Relaxed structures from a DFT study of the aqueous equilibrium [WO2Cl2(OH)(H2O)]⁻ ⇌ [WO2Cl2(OH)2]²⁻ + H⁺

They can include metastable forms and fragments. Learned potentials proposed many of the starting structures.

A dissolved species (2 Cl, 2 H, 4 O and 1 W atoms, charge -2, singlet), relaxed in B3LYP-D4 in a continuum of water:
9
pbc="F F F"
W 0.354 0.447 -0.037
Cl -0.967 -0.962 1.875
Cl -0.863 -1.345 -1.678
O 1.266 1.004 -1.415
O -1.401 1.255 -0.351
O 0.795 1.594 1.201
O 1.569 -1.044 0.329
H -1.966 0.707 -0.919
H 1.214 -1.656 0.994

A dissolved species (2 Cl, 3 O and 1 W atoms, charge -2, singlet), relaxed in B3LYP-D4 in a continuum of water:
6
pbc="F F F"
W 0 -0.001 0.001
Cl -0.331 -2.125 1.268
Cl 0.325 2.124 -1.269
O -1.195 0.806 1.038
O 1.718 0.007 0.455
O -0.518 -0.811 -1.493

A dissolved species (2 Cl, 2 H, 4 O and 1 W atoms, charge -2, singlet), relaxed in B3LYP-D4 in a continuum of water:
9
pbc="F F F"
W -0.23 0.35 0.466
Cl -0.306 2.499 -0.839
Cl 1.93 -0.443 -1.119
O -1.096 -0.352 -1.208
O 1.025 1.119 1.435
O -1.697 0.621 1.354
O 0.024 -1.485 1.103
H -0.51 -0.442 -1.974
H 0.858 -1.867 0.781

A dissolved species with 12 outer waters (2 Cl, 26 H, 16 O and 1 W atoms, charge -2, singlet), relaxed in B3LYP-D4 in a continuum of water:
45
pbc="F F F"
W -0.059 0.325 0.53
Cl -1.372 -1.781 1.891
Cl -0.98 -1.108 -1.624
O 0.634 1.489 -0.574
O -1.912 0.92 0.449
O 0.343 0.982 2.087
O 1.299 -1.025 0.489
H -2.655 0.317 0.206
H 1.345 -1.793 -0.132
O 3.09 -1.369 -2.637
H 2.358 -1.113 -3.243
H 2.683 -2.026 -2.042
O 0.292 -4.397 1.066
H -0.348 -5.11 0.921
H -0.249 -3.629 1.353
O -1.731 -0.044 4.545
H -1.595 -0.661 3.793
H -2.404 -0.475 5.094
O 1.349 -3.197 -1.159
H 1.015 -3.767 -0.422
H 0.538 -2.86 -1.587
O 2.298 2.062 -4.052
H 1.74 1.263 -4.155
H 2.745 1.901 -3.195
O -2.778 1.964 2.896
H -2.507 1.58 2.032
H -2.432 1.323 3.558
O 0.899 -0.399 -4.073
H 0.234 -0.553 -3.365
H 0.535 -0.824 -4.865
O 3.872 -0.048 1.044
H 3.888 0.486 0.224
H 2.989 -0.471 0.987
O -2.078 3.68 -0.198
H -1.835 4.008 0.694
H -2.056 2.707 -0.089
O -1.43 4.295 2.502
H -1.96 5.022 2.862
H -1.914 3.47 2.765
O -3.846 -0.999 0.058
H -3.293 -1.506 0.688
H -3.582 -1.348 -0.81
O 3.27 1.161 -1.5
H 2.364 1.308 -1.152
H 3.241 0.24 -1.858

A dissolved species with 12 outer waters (2 Cl, 26 H, 16 O and 1 W atoms, charge -2, singlet), relaxed in B3LYP-D4 in a continuum of water:
45
pbc="F F F"
W -0.561 0.796 0.445
Cl -2.66 -0.539 1.527
Cl -1.462 -0.601 -1.844
O 0.713 1.455 -0.573
O -1.98 1.943 -0.131
O -0.246 1.529 1.996
O 0.242 -0.926 0.754
H -2.13 2.113 -1.096
H -0.119 -1.806 0.468
O -2.156 2.364 -2.837
H -1.999 1.408 -2.953
H -1.251 2.764 -2.884
O -0.614 -3.28 -0.254
H 0.245 -3.475 -0.707
H -1.128 -2.788 -0.92
O 0.412 0.073 4.293
H -0.011 -0.794 4.088
H 0.261 0.602 3.48
O 2.639 0.383 -2.233
H 1.956 0.796 -1.656
H 2.148 -0.325 -2.711
O -1.5 1.294 5.82
H -0.777 0.825 5.328
H -1.817 0.65 6.472
O 1.846 -3.516 -1.491
H 1.61 -2.982 -2.28
H 2.306 -2.862 -0.914
O 2.882 -1.404 0.034
H 1.986 -1.173 0.372
H 3.005 -0.79 -0.718
O -3.385 1.669 3.78
H -2.73 1.529 4.501
H -3.145 1.01 3.098
O 0.382 3.378 -2.582
H 1.068 3.09 -3.228
H 0.527 2.784 -1.815
O 1.077 -1.601 -3.389
H 0.927 -1.645 -4.345
H 0.225 -1.297 -2.998
O -0.946 -2.249 3.569
H -1.547 -2.55 4.268
H -1.529 -1.793 2.921
O 2.463 2.372 -4.159
H 2.164 1.944 -4.976
H 2.608 1.629 -3.522
